Relaxed surfaces of LuAg3Sb2S6 (R-3)

Miller indices refer to the conventional cell with roughly a = 6.9 Å, c = 22.7 Å. A slab's termination, or an adsorbate's site, needn't be the most stable one. Unless it was free, the lattice is the bulk crystal's, which may come from another functional.

A (10-11) slab (6 Ag, 2 Lu, 12 S and 4 Sb atoms), relaxed in r2SCAN+rVV10 with the first 10 atoms held:
24
Lattice="6.9828 0 0 -3.4914 7.5825 0 0 0 26.4223" pbc="T T F"
Ag 1.746 2.184 11.071
Ag 5.237 2.184 11.071
Lu 0 5.975 11.071
S 4.752 4.486 11.214
S 2.153 0.292 12.418
Sb 3.491 6.663 12.973
S 0.892 5.103 13.45
Ag 0 2.987 13.986
S 6.091 0.872 14.523
Sb 0 6.894 15
S 4.598 2.965 8.045
Ag 3.064 1.263 8.656
S -1.072 6.587 8.744
Sb 3.746 4.949 9.027
S 1.386 4.097 9.737
S 2.276 7.447 10.973
S -2.095 5.667 15.74
Ag 1.61 3.762 16.554
Lu 6.902 0.035 16.759
Ag -1.34 3.677 16.819
S 2.263 1.456 16.854
S 1.309 6.086 17.058
S 5.895 1.886 18.382
Sb 3.524 2.412 18.722

A (11-23) slab (12 Ag, 4 Lu, 24 S and 8 Sb atoms), relaxed in r2SCAN+rVV10 with the first 21 atoms held:
48
Lattice="8.3477 0 0 2.9205 11.7366 0 0 0 26.8397" pbc="T T F"
S 1.165 3.818 11.173
Ag 2.714 0.363 11.344
Ag 4.174 6.232 11.344
Lu 8.348 6.232 11.344
Sb 9.183 10.178 11.275
Sb 7.513 2.285 11.412
S 7.182 8.645 11.514
S 5.008 0.565 11.846
S 6.063 4.942 11.917
Ag 2.714 3.479 12.919
S 7.712 2.016 13.921
S 8.767 6.393 13.991
S 9.513 10.05 14.324
Sb 6.262 4.673 14.426
Ag 1.253 0.727 14.494
Lu 5.427 0.727 14.494
Ag 2.714 6.595 14.494
Sb 7.513 8.517 14.562
S 4.262 3.14 14.664
S 5.008 6.797 14.997
S 6.063 11.174 15.067
S 4.155 9.292 7.972
S 2.369 1.314 8.099
S 3.53 5.504 8.436
Sb 2.29 7.595 8.376
Sb 1.101 3.592 8.453
S 7.383 2.267 8.562
Lu 3.225 11.66 8.695
Ag 5.798 5.997 8.822
S 8.148 5.953 8.788
S 9.126 10.461 8.806
Ag 7.092 11.707 8.762
Ag 5.708 9.035 9.715
S 2.267 7.651 10.898
S 0.387 0.058 11.277
Ag 2.665 9.612 16.101
Ag 8.163 1.424 16.962
S 5.805 0.989 17.105
S 7.555 8.26 17.094
Ag 9.677 7.135 17.224
Sb 4.517 3.131 17.387
Ag 9.084 4.302 17.529
Lu 5.16 6.953 17.494
S 6.569 4.657 17.588
Sb 6.04 11.084 17.557
S 2.029 1.585 17.791
S 2.966 5.547 17.926
S 4.179 9.42 17.911

A (0001) slab (12 Ag, 4 Lu, 24 S and 8 Sb atoms), relaxed in r2SCAN+rVV10 with the first 18 atoms held:
48
Lattice="6.9828 0 0 0 12.0945 0 0 0 29.8593" pbc="T T F"
S 2.153 0.213 12.748
S 5.722 1.758 12.748
S 2.599 4.077 12.748
S 5.644 6.26 12.748
S 2.231 7.805 12.748
S 6.091 10.124 12.748
Ag 1.746 1.008 14.93
Ag 5.237 1.008 14.93
Ag 3.491 4.032 14.93
Ag 1.746 7.055 14.93
Ag 5.237 7.055 14.93
Ag 0 10.079 14.93
S 4.752 0.258 17.111
S 1.339 1.803 17.111
S 4.383 3.986 17.111
S 1.261 6.305 17.111
S 4.83 7.85 17.111
S 0.892 10.034 17.111
Ag 5.065 6.168 9.014
Ag 6.199 1.211 9.099
Ag 2.635 7.587 9.073
S 4.026 0.108 9.419
S 4.969 8.66 9.376
S 0.671 6.085 9.529
S 1.362 2.439 9.563
S 4.922 3.702 9.57
S 1.364 9.82 9.653
Sb 3.521 10.214 10.813
Sb 0.053 4.021 10.908
Lu 3.481 2.032 11.147
Lu 0.005 8.103 11.159
Sb 0.03 12.057 11.54
Sb 3.487 6.035 11.59
Sb 3.481 1.993 18.314
Sb 0.017 8.039 18.272
Lu 6.982 0.059 18.717
Lu 3.491 6.037 18.699
Sb 3.506 10.158 18.894
Sb 0.095 4.051 19.108
S 2.172 11.796 20.173
S 2.773 8.16 20.264
S 6.306 2.064 20.364
S 2.091 4.616 20.447
S 5.547 5.643 20.375
S 5.501 10.651 20.433
Ag 4.141 3.272 20.778
Ag 5.389 8.098 20.822
Ag 0.779 9.638 20.807

A (11-26) slab (15 Ag, 5 Lu, 30 S and 10 Sb atoms), relaxed in r2SCAN+rVV10 with the first 16 atoms held:
60
Lattice="10.8832 0 0 -4.4802 11.2341 0 0 0 27.8629" pbc="T T F"
S -0.232 6.369 11.779
Ag 2.884 4.405 12.669
Ag 0.644 10.022 12.669
S 6 2.442 13.559
Sb 6.726 4.853 13.822
S 4.383 5.811 13.826
Lu 8.326 1.15 13.931
Ag 0.644 6.767 13.931
S 2.665 9.972 13.882
S -1.377 3.562 13.981
S 7.788 7.724 14.037
Sb 5.445 8.682 14.041
S 6.17 11.093 14.304
Ag 0.644 3.512 15.194
Ag -1.596 9.129 15.194
S 1.52 7.165 16.084
S -0.199 4.083 8.736
S 0.959 0.624 8.85
S -2.014 7.446 8.831
Ag 6.391 6.907 9.123
Sb -0.732 10.42 9.091
S 4.436 1.636 9.184
Sb 0.281 6.431 9.194
S 3.074 5.435 9.293
Lu 2.115 2.955 9.448
S 1.484 9.293 9.606
Ag 3.743 7.757 10.006
Ag 4.998 4.927 10.553
Ag 2.599 11.112 10.587
S 5.881 8.826 10.834
Sb 0.346 0.027 11.11
S 8.89 1.2 11.314
Ag 5.164 2.055 11.387
S 7.241 5.18 11.361
Lu -2.57 7.694 11.396
Sb -0.992 3.742 11.465
S -1.444 10.138 11.462
S 1.366 2.745 11.893
S -0.079 10.802 15.942
Sb 2.216 9.698 16.316
S 2.728 3.486 16.431
Ag 0.552 0.341 16.482
S 4.891 8.412 16.46
S 7.791 1.199 16.581
Sb 5.379 2.356 16.637
Lu 3.937 5.912 16.55
S 6.269 4.721 16.924
Ag 9.559 2.649 17.188
Ag 7.072 8.737 17.336
Ag 8.254 5.957 17.651
S -1.764 8.158 18.319
S -0.168 4.308 18.395
Lu -0.868 10.599 18.391
S 1.344 0.752 18.668
Sb 0.985 7.001 18.686
Sb 2.03 3.222 18.816
Ag 7.003 0.33 18.86
S 4.858 1.753 18.983
S 3.222 6.116 19.035
S 1.342 9.435 19.333
